Relaxed structures: LaPd on amorphous HfO2

The learned potential PET-MAD made the oxide and the electrode by melting and quenching. DFT then relaxed the atoms toward forces of 0.1 eV/Å.

A periodic stack of oxide and electrode (Hf42La24O84Pd23), relaxed in r2SCAN:
173
Lattice="10.5 0 0 0 10.5 0 0 0 25.7385" pbc="T T T"
O 9.57 0.187 0.075
Hf 8.316 5.582 0.1
Hf 2.734 1.963 0.153
O 3.845 3.785 0.241
O 1.487 6.152 0.202
Hf 6.053 3.081 0.507
Hf 5.514 0.002 0.718
Hf 5.77 7.136 0.839
O 1.435 8.609 0.853
O 4.232 8.834 0.924
O 7.017 8.974 1.021
O 7.997 3.774 1.06
O 3.883 6.293 1.12
O 1.971 0.613 1.457
O 9.892 5.439 1.461
O 4.654 1.762 1.578
Hf 10.245 3.431 1.673
O 9.631 8.147 1.723
Hf 0.083 10.02 1.7
O 1.939 3.159 1.847
O 7.464 6.41 1.804
Hf 0.754 6.944 1.911
O 5.488 4.215 2.192
Hf 3.484 4.594 2.243
O 10.244 1.565 2.432
O 7.06 2.177 2.832
O 5.58 10.302 2.821
Hf 7.871 8.268 2.939
O 8.62 10.147 2.861
O 5.612 7.683 2.976
Hf 3.991 9.001 3.061
Hf 7.207 4.321 3.231
O 2.277 7.87 3.214
O 1.575 5.511 3.295
Hf 1.856 1.549 3.351
Hf 5.281 1.671 3.719
O 0.805 10.135 3.668
O 3.501 2.968 3.777
O 9.03 3.506 3.779
Hf 8.656 1.337 3.876
O 3.417 0.289 4.012
O 4.202 5.597 3.996
O 7.4 6.028 4.325
O 9.558 7.787 4.268
Hf 0.385 4.177 4.554
O 5.986 3.638 4.789
Hf 2.58 6.679 4.874
O 0.88 2.327 4.966
O 7.125 8.527 4.964
O 6.961 0.98 5.094
Hf 5.638 6.927 5.069
O 4.091 8.4 5.086
Hf 0.271 9.229 5.395
O 9.353 0.264 5.567
Hf 3.988 3.935 5.63
O 2.072 4.798 5.656
O 4.492 1.756 5.767
Hf 8.617 6.806 5.844
O 9.828 5.269 5.941
O 1.229 7.499 6.053
Hf 3.826 10.415 6.171
O 4.212 6.029 6.344
O 1.791 10.229 6.33
Hf 7.606 9.95 6.393
O 6.789 6.68 6.767
O 9.176 8.514 6.877
La 6.396 2.404 7.138
O 5.603 10.002 7.059
La 1.058 1.482 7.814
La 1.109 5.439 7.825
Pd 3.277 3.187 8.431
La 5.358 5.668 8.415
Pd 9.295 3.997 8.936
La 9.412 8.662 9.4
La 5.567 9.793 9.492
La 8.409 1.538 10.037
Pd 5.772 2.807 10.083
Pd 10.165 6.227 10.585
Pd 0.754 0.196 10.677
Pd 3.631 4.762 10.692
Pd 5.263 7.047 10.935
La 2.287 7.567 11.019
La 0.806 3.644 11.131
La 3.482 1.521 11.412
La 7.318 4.886 11.469
Pd 7.418 8.83 11.479
Pd 6.284 0.797 12.027
La 9.637 0.659 13.174
Pd 1.053 6.091 13.238
La 9.12 7.509 13.394
La 3.549 4.921 13.621
Pd 1.959 2.035 13.74
La 5.391 7.894 13.685
Pd 4.503 0.426 14.251
Pd 7.097 5.384 14.342
Pd 7.209 9.97 14.324
La 6.497 2.475 14.503
La 2.091 9.526 14.533
La 10.287 3.715 14.84
Pd 9.764 9.393 15.546
Pd 8.508 1.286 16.036
Pd 3.657 7.313 16.049
Pd 7.502 7.78 16.062
La 3.313 2.049 16.632
Pd 8.768 5.486 16.582
La 0.74 6.998 16.627
Pd 0.67 1.214 16.751
La 5.635 5.37 16.91
Pd 2.291 9.52 17.304
La 5.61 9.494 17.275
Pd 0.883 4.085 17.461
Pd 6.394 1.78 17.748
La 9.498 9.962 18.449
La 8.55 3.287 18.487
O 7.439 8.586 18.942
O 10.129 7.461 18.954
O 3.282 1.661 19.066
O 6.805 5.045 19.077
Hf 8.208 6.713 19.072
Hf 1.35 2.171 19.423
O 5.209 9.945 19.701
O 9.911 1.645 19.923
O 1.479 4.102 19.994
Hf 4.945 1.389 20.118
Hf 0.781 6.086 20.145
O 9.336 5.454 20.467
O 4.723 3.486 20.801
O 6.815 6.909 20.811
Hf 6.667 9.093 20.783
O 8.759 9.858 20.799
O 2.761 6.111 20.889
Hf 6.337 4.76 21.03
O 7.822 3.301 21.153
O 2.495 9.476 21.189
O 2.054 2.106 21.438
Hf 2.846 4.065 21.547
O 6.662 0.747 21.568
Hf 8.658 1.325 21.557
O 0.658 7.548 21.618
O 5.038 8.293 22.01
Hf 3.048 7.807 22.054
O 4.326 1.009 22.249
Hf 9.23 4.55 22.328
O 0.784 4.882 22.318
Hf 9.873 8.869 22.315
O 0.166 0.241 22.52
O 4.982 5.492 22.475
Hf 2.448 0.384 22.566
O 7.764 8.542 22.672
O 7.482 5.407 22.757
O 9.615 2.678 22.895
Hf 6.375 7.14 23.119
O 8.308 0.588 23.555
Hf 5.872 1.095 23.596
O 2.866 3.792 23.577
O 2.673 8.963 23.747
O 2.694 6.319 23.807
O 5.705 3.101 24.137
O 9.822 8.555 24.209
Hf 10.236 1.371 24.307
Hf 1.192 4.901 24.322
O 9.646 5.18 24.317
O 1.701 1.029 24.384
Hf 4.464 4.961 24.351
O 6.104 9.733 24.436
O 4.89 7.112 24.635
Hf 8.101 9.361 24.886
O 4.249 0.911 24.987
O 7.479 7.276 24.966
O 0.699 3.102 25.379
Hf 2.838 7.767 25.373
O 6.215 5.16 25.549
O 6.853 1.311 25.713

A periodic stack of oxide and electrode (Hf42La24O84Pd23), relaxed in r2SCAN:
173
Lattice="10.5 0 0 0 10.5 0 0 0 25.4031" pbc="T T T"
O 0.332 2.473 0.059
Hf 1.254 4.305 0.114
Hf 1.472 0.773 0.201
O 0.717 9.368 0.25
O 7.362 9.283 0.315
O 8.737 0.843 0.421
Hf 7.585 4.128 0.461
Hf 4.847 6.15 0.52
O 9.342 7.676 0.451
O 3.226 7.783 0.47
O 7.012 6.084 0.563
O 5.668 1.609 1.21
Hf 4.082 3.192 1.173
Hf 1.244 7.645 1.189
O 2.798 0.118 1.641
Hf 7.596 7.722 1.584
O 10.251 4.244 1.818
O 5.517 7.666 1.819
Hf 4.365 9.349 1.762
Hf 9.432 2.215 1.856
O 2.211 3.553 1.891
O 0.581 1.014 2.092
O 4.759 4.963 2.176
O 7.613 3.41 2.329
O 1.148 6.314 2.769
O 0.18 8.693 2.769
O 2.875 8.44 2.973
O 8.113 0.964 3.24
Hf 6.213 1.714 3.248
O 4.408 2.699 3.19
O 8.341 6.343 3.217
O 7.598 8.722 3.345
Hf 1.487 10.204 3.305
O 5.2 10.33 3.333
Hf 1.117 4.251 3.476
O 9.919 2.897 3.838
Hf 8.44 4.416 4.085
Hf 10.213 7.225 4.099
Hf 4.734 4.44 4.212
O 2.838 5.176 4.328
Hf 3.049 7.192 4.536
O 6.634 3.477 4.574
O 5.124 6.448 4.694
Hf 8.39 10.061 4.666
O 2.742 0.135 4.758
O 10.451 0.134 4.761
O 10.256 5.311 4.781
Hf 6.97 7.352 4.909
O 1.602 2.912 5.124
O 5.97 1.274 5.298
O 1.286 7.782 5.255
Hf 4.663 10.231 5.402
O 8.985 8.15 5.468
O 7.608 5.591 5.589
Hf 10.36 1.967 5.698
O 6.596 9.246 5.701
O 3.807 8.434 5.928
O 8.885 3.359 6.078
O 4.409 3.746 6.109
O 8.462 0.827 6.335
Hf 7.144 2.41 6.521
Hf 2.873 2.618 6.762
O 3.829 0.74 7.04
La 1.776 9.479 6.987
O 1.053 1.419 7.26
La 9.258 5.512 7.265
La 5.072 5.478 7.747
Pd 1.655 4.917 8.006
La 7.975 9.172 7.952
Pd 0.083 7.674 8.831
Pd 6.736 3.632 8.886
La 4.654 0.65 9.324
La 0.72 2.603 9.45
Pd 3.663 3.393 9.382
Pd 2.652 8.976 9.992
La 1.936 6.154 10.667
La 8.435 6.198 10.758
Pd 7.509 9.547 10.86
La 10.378 9.68 10.906
Pd 5.461 4.945 11
La 7.645 2.153 11.102
La 5.269 7.801 11.108
Pd 5.442 0.317 12.209
Pd 0.313 2.078 12.17
La 3.577 2.958 12.245
Pd 10.355 4.748 12.249
Pd 0.161 7.571 12.876
Pd 3.826 6.199 13.134
La 2.822 9.522 13.137
Pd 0.175 10.363 13.77
La 6.397 5.196 13.972
La 8.185 8.615 13.981
Pd 2.091 2.314 14.437
La 1.517 5.608 14.538
La 9.43 2.725 14.591
Pd 9.047 5.891 14.566
Pd 5.306 8.081 14.554
La 5.846 0.541 14.923
Pd 0.436 8.299 15.873
Pd 8.895 0.112 16.088
Pd 7.525 4.129 16.35
La 1.576 0.343 16.398
La 4.181 3.36 16.687
Pd 1.217 3.846 16.72
Pd 6.878 6.794 16.735
La 3.638 7.679 17.039
Pd 6.665 1.696 17.175
La 9.744 6.157 17.647
Pd 4.185 0.243 17.742
O 4.091 5.486 18.195
La 7.316 9.146 18.286
La 9.693 2.365 18.476
O 0.871 0.485 18.74
O 1.79 6.925 18.775
Hf 2.367 4.902 19.044
Hf 0.996 8.802 19.121
O 3.683 3.061 19.19
Hf 5.774 6.027 19.202
O 9.447 8.078 19.189
O 5.158 8.014 19.364
Hf 5.574 2.098 19.697
O 6.205 4.096 19.679
Hf 2.368 1.485 19.802
O 7.931 2.059 19.867
O 1.166 3.173 19.859
O 9.467 4.505 19.898
O 6.207 0.106 20.136
Hf 4.412 9.613 20.323
O 7.404 6.358 20.579
O 2.369 9.841 20.582
Hf 7.798 4.06 20.957
O 2.008 5.299 21.026
O 0.6 8.291 21.03
O 9.704 0.104 21.134
O 4.09 1.243 21.073
Hf 9.173 7.699 21.241
O 4.661 6.079 21.282
O 7.555 8.876 21.339
Hf 7.796 0.497 21.426
Hf 0.368 4.129 21.557
O 6.576 2.367 21.732
O 1.588 1.537 21.817
O 9.872 5.913 22.117
O 9.259 3.035 22.23
Hf 6.229 7.108 22.235
O 4.893 8.82 22.229
Hf 0.808 10.015 22.182
O 6.82 4.894 22.601
Hf 3.139 5.608 22.625
O 3.908 3.625 22.757
Hf 3.267 1.682 22.993
O 2.406 7.374 23.12
O 9.983 8.545 23.178
Hf 5.807 3.363 23.304
O 1.349 4.307 23.382
O 7.843 7.22 23.4
O 7.915 0.306 23.459
O 2.54 10.286 23.649
O 5.142 1.331 23.678
O 0.04 0.549 23.904
O 4.924 6.753 23.907
Hf 3.721 8.595 23.895
Hf 9.531 6.4 24.074
Hf 9.235 2.243 24.196
O 7.254 2.566 24.531
O 9.173 4.517 24.568
Hf 9.26 9.539 24.819
Hf 6.478 0.566 25.028
O 2.91 2.186 25.04
O 5.53 4.118 25.28
O 0.784 6.252 25.255
O 4.886 9.73 25.253
O 3.196 4.964 25.399

A periodic stack of oxide and electrode (Hf42La24O84Pd23), relaxed in r2SCAN:
173
Lattice="10.5 0 0 0 10.5 0 0 0 26.1122" pbc="T T T"
Hf 2.761 4.072 0.089
Hf 2.983 9.002 0.108
Hf 8.009 9.334 0.141
Hf 5.299 6.533 0.486
O 9.514 7.883 0.541
O 1.659 0.065 0.673
O 4.444 2.795 0.757
O 4.159 0.009 1.101
O 6.745 0.466 1.065
O 6.504 8.238 1.089
O 1.354 5.282 1.171
O 1.474 7.838 1.259
O 6.675 5.263 1.428
O 9.844 2.125 1.574
O 1.805 2.655 1.555
O 9.247 4.843 1.573
O 3.962 7.824 1.589
O 3.98 5.236 1.747
O 8.932 9.865 2.002
Hf 5.224 3.664 2.437
Hf 0.311 3.828 2.406
Hf 2.561 0.752 2.505
Hf 8.192 1.249 2.465
O 7.152 3.018 2.538
Hf 2.56 6.56 2.535
Hf 10.199 8.359 2.547
Hf 5.552 9.491 2.465
O 1.139 9.821 3.079
Hf 7.851 5.118 3.32
O 3.981 2.438 3.431
O 8.699 6.987 3.391
O 6.763 0.186 3.631
O 0.801 6.871 3.637
O 3.844 10.046 3.571
O 1.897 4.561 3.678
O 5.68 8.184 3.897
O 9.48 3.954 4.031
O 5.782 4.802 4.025
O 1.573 1.539 4.218
O 9.039 1.234 4.322
O 3.203 6.948 4.411
O 9.687 9.079 4.671
Hf 2.798 2.995 4.972
Hf 0.857 10.246 5.074
Hf 4.228 8.638 5.202
O 7.62 5.712 5.345
Hf 1.679 5.829 5.313
Hf 7.744 10.397 5.332
Hf 8.899 7.274 5.473
Hf 9.792 2.693 5.758
O 2.317 9.251 5.812
O 3.49 4.751 5.945
O 1.015 3.769 6.023
Hf 5.648 5.359 6.031
O 5.561 10.054 6.11
O 0.024 6.459 6.289
O 3.532 1.924 6.444
O 7.848 8.673 6.393
O 10.493 0.943 6.522
O 7.5 1.433 6.54
O 5.037 7.232 6.508
Hf 5.433 1.41 6.927
O 5.712 3.55 6.97
La 6.276 8.539 8.204
La 3.39 3.561 8.303
La 10.242 5.274 8.412
La 10.201 0.626 8.916
La 7.385 3.273 8.851
Pd 7.461 6.111 9.093
Pd 9.393 8.204 9.325
Pd 5.494 1.003 9.462
Pd 2.234 5.358 9.948
Pd 0.784 2.888 10.333
Pd 7.804 10.424 10.521
La 1.62 7.925 10.727
Pd 4.349 9.082 10.69
La 5.169 5.936 10.898
La 3.008 1.133 11.011
Pd 5.324 2.999 11.549
Pd 10.373 5.163 11.596
Pd 0.085 10.288 11.726
Pd 7.652 4.723 11.845
La 8.731 7.644 11.984
La 8.64 2.107 12.228
La 2.398 4.421 12.876
La 5.841 9.928 12.934
Pd 3.746 7.453 12.988
Pd 0.772 1.955 13.488
Pd 6.561 6.855 13.569
Pd 0.924 7.157 13.651
Pd 4.022 1.552 13.945
La 2.182 9.803 13.964
La 5.834 3.899 14.365
La 9.554 4.883 14.455
Pd 6.786 1.34 15.004
La 9.188 10.05 14.965
Pd 8.502 7.278 15.552
La 4.774 7.136 15.658
Pd 9.631 2.468 16.04
Pd 2.561 5.172 15.977
La 2.164 2.432 16.135
Pd 6.533 9.404 16.381
Pd 7.365 4.801 16.741
La 0.928 7.495 16.654
Pd 0.551 0.087 17.026
La 4.073 0.082 17.324
La 7.657 1.739 17.928
La 4.788 4.361 18.268
La 0.1 4.298 18.409
La 7.637 7.415 18.441
O 0.614 7.424 19.079
Hf 0.629 9.418 19.373
O 2.656 9.677 19.474
O 9.199 5.74 19.585
O 4.614 0.712 19.765
O 9.066 3.039 19.846
O 1.971 3.447 19.763
O 6.365 3.221 19.91
Hf 2.552 1.536 20.025
O 3.894 5.634 20.076
O 5.619 8.195 20.069
O 9.1 8.878 20.068
O 7.561 0.703 20.3
O 0.603 0.824 20.398
Hf 7.802 4.647 20.627
Hf 4.196 9.436 20.777
Hf 10.105 6.983 21.029
Hf 9.354 1.466 21.06
Hf 5.812 1.749 21.127
Hf 5.456 6.413 21.149
Hf 2.721 4.567 21.365
O 3.861 2.589 21.455
O 0.917 8.598 21.488
Hf 7.674 9.218 21.467
O 1.098 5.679 21.785
O 2.83 0.277 21.911
O 5.733 10.258 22.023
O 9.182 5.333 22.242
O 6.685 5.14 22.362
O 6.324 7.787 22.538
O 3.737 8.47 22.541
O 8.557 0.218 22.568
O 1.625 3.251 22.649
O 4.223 5.126 22.615
O 9.091 8.029 22.572
O 9.461 2.651 22.651
O 6.689 2.544 22.758
Hf 1.869 9.245 23.031
Hf 2.742 1.744 23.392
Hf 0.053 4.322 23.425
Hf 7.878 6.641 23.38
Hf 5.52 4.197 23.858
Hf 5.468 9.103 23.872
O 1.19 0.448 23.97
Hf 8.165 1.675 24.056
O 4.444 2.466 24.237
O 6.562 0.243 24.619
O 7.338 8.28 24.67
O 3.851 10.399 24.659
O 1.414 5.14 24.785
O 9.364 5.787 24.83
O 1.613 8.141 24.785
O 6.758 5.597 24.94
O 1.936 2.554 25.149
O 9.567 3.154 25.068
O 4.531 7.935 25.242
O 9.179 0.456 25.439
O 6.93 2.904 25.375
O 4.329 5.069 25.365
Hf 5.205 1.234 25.82
Hf 0.536 6.71 25.822
Hf 0.448 1.418 25.968
Hf 8.128 4.473 26.039
